Relaxed structures: Fm-3m Pd(110) on Pm-3n V3Sb(110)

3 cells of Pd(110) on 1 of V3Sb(110), with [1-1-2] along [001]; the film is strained by +2.6% and +2.6% in the plane and −2.1% along its normal. The learned potential PET-MAD placed the film on the substrate, for up to three pairs of terminations. DFT then relaxed up to 6 Å on each side of the interface, with the rest of the substrate held and the rest of the film rigid, and the same atoms of each slab alone.

The interface (Pd27Sb8V24), relaxed in r2SCAN+rVV10:
59
Lattice="4.8986 0 0 0 6.9276 0 0 0 38.4" pbc="T T F"
Sb 0 0.012 6.875
Sb 2.449 3.448 6.88
V 4.897 4.29 7.787
V 2.447 6.103 7.79
V 1.224 1.73 8.672
V 3.676 1.73 8.672
V 4.897 6.014 9.449
V 2.448 4.378 9.452
Sb 0 3.466 10.367
Sb 2.449 6.926 10.368
V 0 0.877 11.203
V 2.449 2.588 11.203
V 1.225 5.196 12.072
V 3.674 5.196 12.072
V 2.449 0.866 12.938
V 0 2.598 12.938
Sb 0 0 13.804
Sb 2.449 3.464 13.804
V 4.898 4.332 14.674
V 2.456 6.041 14.673
V 1.225 1.737 15.519
V 3.659 1.725 15.536
V 2.463 4.326 16.395
V 4.86 6.063 16.406
Sb 0.02 3.431 17.244
Sb 2.382 6.927 17.221
V 4.838 0.875 18.197
V 2.457 2.535 18.194
V 3.801 5.292 18.807
V 1.327 5.075 19.096
V 2.421 0.558 19.851
V 4.291 2.856 19.863
Pd 4.88 0.322 20.761
Pd 1.73 2.803 20.826
Pd 3.148 5.06 21.057
Pd 0.742 5.007 22.198
Pd 2.388 0.437 22.28
Pd 4.11 2.656 22.274
Pd 4.87 0.386 23.62
Pd 1.637 2.728 23.632
Pd 3.245 5.019 23.686
Pd 2.426 0.415 24.991
Pd 4.077 2.706 24.988
Pd 0.797 5.024 24.954
Pd 4.88 0.403 26.355
Pd 1.614 2.712 26.355
Pd 3.247 5.021 26.355
Pd 2.432 0.403 27.668
Pd 4.065 2.712 27.668
Pd 0.799 5.021 27.668
Pd 4.886 0.407 29.001
Pd 1.621 2.716 29.001
Pd 3.253 5.026 29.001
Pd 2.437 0.404 30.398
Pd 4.07 2.713 30.398
Pd 0.804 5.022 30.398
Pd 4.887 0.4 31.606
Pd 1.621 2.71 31.606
Pd 3.254 5.019 31.606

The strained slab of Fm-3m Pd(110) alone (Pd27), relaxed in r2SCAN+rVV10:
27
Lattice="4.8986 0 0 0 6.9276 0 0 0 24" pbc="T T F"
Pd 0.001 0.372 6.752
Pd 1.634 2.681 6.752
Pd 3.267 4.99 6.752
Pd 2.45 0.372 7.914
Pd 4.082 2.681 7.914
Pd 0.817 4.99 7.914
Pd 4.896 0.371 9.348
Pd 1.631 2.68 9.348
Pd 3.264 4.989 9.348
Pd 2.446 0.37 10.652
Pd 4.078 2.679 10.652
Pd 0.813 4.988 10.652
Pd 4.895 0.37 12.01
Pd 1.629 2.679 12.01
Pd 3.262 4.988 12.01
Pd 2.447 0.37 13.323
Pd 4.08 2.679 13.323
Pd 0.814 4.988 13.323
Pd 0.002 0.374 14.657
Pd 1.635 2.683 14.657
Pd 3.268 4.992 14.657
Pd 2.452 0.371 16.054
Pd 4.085 2.68 16.054
Pd 0.819 4.989 16.054
Pd 0.003 0.367 17.261
Pd 1.636 2.676 17.261
Pd 3.268 4.986 17.261
